Relaxed crystal structures

Pd5GeTe2 (I4/mmm), relaxed in r2SCAN:
{"group": "I4/mmm", "cell": {"a": 3.965, "c": 19.373}, "sites": [["Ge", "2a", 0, 0, 0], ["Pd", "2b", 0, 0, 0.5], ["Pd", "8g", 0, 0.5, 0.0997], ["Te", "4e", 0, 0, 0.1929]]}

Pd5GeTe2 (I4/mmm), relaxed in r2SCAN:
{"group": "I4/mmm", "cell": {"a": 3.984, "c": 19.823}, "sites": [["Ge", "2a", 0, 0, 0], ["Pd", "2b", 0, 0, 0.5], ["Pd", "8g", 0, 0.5, 0.095], ["Te", "4e", 0, 0, 0.317]]}

Pd6PtGeTe2 (I4mm), relaxed in r2SCAN:
{"group": "I4mm", "cell": {"a": 4.029, "c": 20.946}, "sites": [["Ge", "2a", 0, 0, 0], ["Pd", "2a", 0, 0, 0.5003], ["Pd", "4b", 0, 0.5, 0.0876], ["Pd", "4b", 0, 0.5, 0.9129], ["Pt", "2a", 0, 0, 0.1885], ["Pd", "2a", 0, 0, 0.8141], ["Te", "2a", 0, 0, 0.3186], ["Te", "2a", 0, 0, 0.6831]]}

Pd9Ge2Te6 (Cm), relaxed in r2SCAN:
{"group": "Cm", "cell": {"a": 6.727, "b": 11.685, "c": 9.751, "beta": 106.08}, "sites": [["Pd", "2a", 0.267, 0, 0], ["Pd", "4b", 0.8751, 0.1327, 0.0007], ["Ge", "4b", 0.0045, 0.3333, 0.0011], ["Pd", "2a", 0.6865, 0, 0.1768], ["Pd", "4b", 0.2717, 0.1965, 0.1807], ["Pd", "2a", 0.5457, 0, 0.8252], ["Pd", "4b", 0.1262, 0.1966, 0.8192], ["Te", "2a", 0.1009, 0, 0.2367], ["Te", "2a", 0.9105, 0, 0.7649], ["Te", "4b", 0.1464, 0.3363, 0.3557], ["Te", "4b", 0.8622, 0.337, 0.6457]]}

IrPd14Ge5Te6 (Cm), relaxed in r2SCAN:
{"group": "Cm", "cell": {"a": 6.761, "b": 11.686, "c": 13.066, "beta": 102.24}, "sites": [["Pd", "2a", 0.607, 0, 0], ["Pd", "4b", 0.2007, 0.1954, 0.0009], ["Ge", "2a", 0.0038, 0, 0.0001], ["Pd", "2a", 0.3174, 0, 0.1399], ["Pd", "4b", 0.9261, 0.1362, 0.1335], ["Ge", "4b", 0.0578, 0.3382, 0.1347], ["Pd", "2a", 0.209, 0, 0.8618], ["Pd", "4b", 0.8148, 0.1336, 0.8663], ["Ge", "4b", 0.9493, 0.333, 0.8731], ["Ir", "2a", 0.7253, 0, 0.2636], ["Pd", "4b", 0.2984, 0.1974, 0.2682], ["Pd", "2a", 0.5072, 0, 0.7395], ["Pd", "4b", 0.083, 0.1977, 0.7341], ["Te", "2a", 0.1142, 0, 0.3051], ["Te", "2a", 0.876, 0, 0.696], ["Te", "4b", 0.1566, 0.3417, 0.3922], ["Te", "4b", 0.8363, 0.3392, 0.6086]]}

Pd15PtGe5Te6 (Cm), relaxed in r2SCAN:
{"group": "Cm", "cell": {"a": 6.716, "b": 11.654, "c": 13.235, "beta": 104.96}, "sites": [["Pd", "2a", 0.607, 0, 0], ["Pd", "4b", 0.1945, 0.1967, -0.0044], ["Ge", "2a", -0.0043, 0, -0.0028], ["Pd", "2a", 0.3318, 0, 0.134], ["Pd", "4b", 0.9357, 0.1333, 0.1333], ["Ge", "4b", 0.0633, 0.3341, 0.1283], ["Pd", "2a", 0.1953, 0, 0.8636], ["Pd", "4b", 0.7952, 0.1329, 0.858], ["Ge", "4b", 0.9328, 0.3323, 0.8666], ["Pd", "2a", 0.7455, 0, 0.2632], ["Pd", "4b", 0.3199, 0.1989, 0.2625], ["Pd", "2a", 0.4641, 0, 0.7349], ["Pd", "4b", 0.0649, 0.1918, 0.7278], ["Te", "2a", 0.1646, 0, 0.3114], ["Te", "2a", 0.837, 0, 0.6881], ["Te", "4b", 0.1719, 0.3491, 0.4015], ["Te", "4b", 0.8069, 0.3319, 0.5944], ["Pt", "2a", 0.4964, 0, 0.5122]]}

Pd9Ge2Si2Te4 (Cm), relaxed in OFR2:
{"group": "Cm", "cell": {"a": 6.52, "b": 11.24, "c": 9.889, "beta": 104.28}, "sites": [["Pd", "2a", 0.262, 0, 0], ["Pd", "4b", 0.8726, 0.1315, 0.0021], ["Ge", "4b", 0.0028, 0.3339, 0.002], ["Pd", "2a", 0.704, 0, 0.1874], ["Pd", "4b", 0.2552, 0.1852, 0.1888], ["Pd", "2a", 0.5665, 0, 0.8175], ["Pd", "4b", 0.1125, 0.186, 0.8128], ["Si", "2a", 0.0733, 0, 0.1908], ["Si", "2a", 0.931, 0, 0.8118], ["Te", "4b", 0.1328, 0.3347, 0.3598], ["Te", "4b", 0.8642, 0.3373, 0.6435]]}

IrPd21Ge8Te6 (Cm), relaxed in r2SCAN:
{"group": "Cm", "cell": {"a": 6.69, "b": 11.633, "c": 16.579, "beta": 102.39}, "sites": [["Pd", "2a", 0.267, 0, 0], ["Pd", "4b", 0.8709, 0.1337, 0.0051], ["Ge", "4b", 0.0033, 0.3336, 0.0038], ["Pd", "2a", 0.6645, 0, 0.1119], ["Pd", "4b", 0.2618, 0.1924, 0.1108], ["Ge", "2a", 0.0655, 0, 0.1129], ["Pd", "2a", 0.5583, 0, 0.8966], ["Pd", "4b", 0.1375, 0.1989, 0.8954], ["Ge", "2a", 0.9379, 0, 0.8945], ["Pd", "2a", 0.3891, 0, 0.2243], ["Pd", "4b", 0.9838, 0.1335, 0.2179], ["Ge", "4b", 0.1145, 0.3334, 0.2138], ["Pd", "2a", 0.1542, 0, 0.7929], ["Pd", "4b", 0.7518, 0.1345, 0.7832], ["Ge", "4b", 0.8901, 0.3328, 0.7931], ["Pd", "2a", 0.7924, 0, 0.3237], ["Pd", "4b", 0.3545, 0.1999, 0.3209], ["Pd", "2a", 0.4272, 0, 0.6887], ["Pd", "4b", 0.0378, 0.1873, 0.6815], ["Te", "2a", 0.2064, 0, 0.3649], ["Te", "2a", 0.8027, 0, 0.6488], ["Te", "4b", 0.1919, 0.352, 0.4315], ["Te", "4b", 0.7975, 0.3319, 0.5769], ["Ir", "2a", 0.4955, 0, 0.5155]]}

Pd9Pt2Ge2Te4 (Fmm2), relaxed in OFR2:
{"group": "Fmm2", "cell": {"a": 13.054, "b": 13.379, "c": 7.149}, "sites": [["Pd", "4a", 0, 0, 0], ["Pd", "8c", 0, 0.1033, 0.3206], ["Pd", "8d", 0.1565, 0, 0.5489], ["Pd", "16e", 0.1806, 0.1045, 0.8979], ["Pt", "8c", 0, 0.1113, 0.686], ["Ge", "8d", 0.1686, 0, 0.2044], ["Te", "16e", 0.1287, 0.238, 0.1899]]}

IrPd20AgGe8Te6 (Cm), relaxed in r2SCAN:
{"group": "Cm", "cell": {"a": 6.716, "b": 11.692, "c": 16.605, "beta": 102.33}, "sites": [["Pd", "2a", 0.267, 0, 0], ["Pd", "4b", 0.8711, 0.1344, 0.0049], ["Ge", "4b", 0.0034, 0.3338, 0.0033], ["Pd", "2a", 0.6633, 0, 0.1097], ["Pd", "4b", 0.2597, 0.1918, 0.1098], ["Ge", "2a", 0.0647, 0, 0.1124], ["Pd", "2a", 0.5603, 0, 0.898], ["Pd", "4b", 0.1392, 0.1982, 0.8961], ["Ge", "2a", 0.9384, 0, 0.8952], ["Pd", "2a", 0.3956, 0, 0.2203], ["Pd", "4b", 0.978, 0.1315, 0.217], ["Ge", "4b", 0.1101, 0.3284, 0.21], ["Pd", "2a", 0.1579, 0, 0.7947], ["Pd", "4b", 0.754, 0.1354, 0.7852], ["Ge", "4b", 0.8926, 0.3329, 0.7955], ["Ag", "2a", 0.7959, 0, 0.3265], ["Pd", "4b", 0.3569, 0.1969, 0.3165], ["Pd", "2a", 0.4327, 0, 0.6916], ["Pd", "4b", 0.041, 0.1866, 0.6836], ["Te", "2a", 0.2229, 0, 0.3662], ["Te", "2a", 0.8065, 0, 0.6516], ["Te", "4b", 0.1792, 0.3455, 0.4382], ["Te", "4b", 0.8024, 0.3316, 0.5801], ["Ir", "2a", 0.4962, 0, 0.5188]]}

Pd21PtGe8Te6 (Cm), relaxed in r2SCAN:
{"group": "Cm", "cell": {"a": 6.681, "b": 11.653, "c": 16.664, "beta": 102.05}, "sites": [["Pd", "2a", 0.267, 0, 0], ["Pd", "4b", 0.8699, 0.1336, 0.0044], ["Ge", "4b", 0.0025, 0.3334, 0.0039], ["Pd", "2a", 0.6628, 0, 0.1111], ["Pd", "4b", 0.2587, 0.1931, 0.1093], ["Ge", "2a", 0.0623, 0, 0.1113], ["Pd", "2a", 0.5583, 0, 0.8967], ["Pd", "4b", 0.1413, 0.1981, 0.8958], ["Ge", "2a", 0.9395, 0, 0.8951], ["Pd", "2a", 0.3828, 0, 0.2213], ["Pd", "4b", 0.981, 0.1332, 0.2165], ["Ge", "4b", 0.1108, 0.3329, 0.2123], ["Pd", "2a", 0.156, 0, 0.7929], ["Pd", "4b", 0.7575, 0.1345, 0.7847], ["Ge", "4b", 0.8945, 0.3334, 0.7953], ["Pd", "2a", 0.783, 0, 0.32], ["Pd", "4b", 0.3523, 0.1997, 0.3196], ["Pd", "2a", 0.4354, 0, 0.69], ["Pd", "4b", 0.0462, 0.1886, 0.6833], ["Te", "2a", 0.1967, 0, 0.3584], ["Te", "2a", 0.8158, 0, 0.6525], ["Te", "4b", 0.1944, 0.3489, 0.4276], ["Te", "4b", 0.8045, 0.3307, 0.5796], ["Pt", "2a", 0.5006, 0, 0.514]]}
